Crystal record: Zn3Cu2O5 (Immm)

This crystal was modelled from Ca3Cu2O5 (Immm; itself a constructed crystal) by replacing Ca by Zn.

Method
r2SCAN: meta-GGA DFT (VASP), gave the structure
PBEsol: plane-wave DFT (VASP), relaxed for itself
SevenNet-l3i5: machine-learned potential, relaxed for itself

Computing times, on virtual CPUs of a shared Intel Xeon server
Method | k-points | One run
r2SCAN (VASP) | 10×10×10 | not given
PBEsol (VASP) | 10×10×10 | not given
SevenNet-l3i5 | n/a | 1.4 s on 1 CPU
PBEsol+DMFT (w2dynamics) | 12×12×12 | 26 min on 8 CPUs
One run is the wall time to compute the 10-atom cell from scratch, at fixed geometry with those k-points, plus any analysis of its bands, orbitals and charges, which differs between methods. DMFT's k-points and times are for primitive cells, which can have fewer atoms, and one run covers its bands and all the iterations of its loop.

A machine-learned potential finds that this structure, once disturbed, distorts and gains at least 196 meV per atom. The density of states is a broadened average over interpolated bands, and can be 20% or more from the value at the Fermi level itself.

Properties
Property | Method and value
Formation energy (eV/atom) | r2SCAN gives −0.950, PBEsol gives −0.822, SevenNet-l3i5 gives −0.755
Volume per atom (Å³) | r2SCAN gives 10.05, PBEsol gives 9.99, SevenNet-l3i5 gives 10.34
Density of states at E_F (states/eV per atom) | r2SCAN gives 0.22, PBEsol gives 0.24

It has no band gap in r2SCAN, and the states at the Fermi level are mainly Cu d and O p. Dynamical mean-field theory (PBEsol+DMFT in w2dynamics; U = 9.4 eV and J = 0.98 eV on Cu d; a static U of 8 eV on O p) describes the paramagnet at 600 K. Such results depend on U and J, and a gap is typically 0.6 eV off. The paramagnet is an insulator, whose states are 65% Cu d just below the gap and 65% just above. It has a gap of about 0.7 eV and unscreened d moments of up to 0.7 μB.

Stability
At 0 K, SevenNet-l3i5 finds it unstable, with imaginary vibration at the zone centre (down to 257i cm⁻¹).

Structure
The crystal is orthorhombic (Immm). Its primitive cell in POSCAR format:
Zn3Cu2O5
1.0
-2.8753 0 0
0 3.735 0
1.4377 -1.8675 -9.3608
O Zn Cu
5 3 2
Direct
0.5 0.5 0
0.7023 0.7023 0.4046
0.2977 0.2977 0.5954
0.4 0.9 0.8
0.6 0.1 0.2
0 0 0
0.807 0.807 0.6141
0.193 0.193 0.3859
0.6011 0.6011 0.2021
0.3989 0.3989 0.7979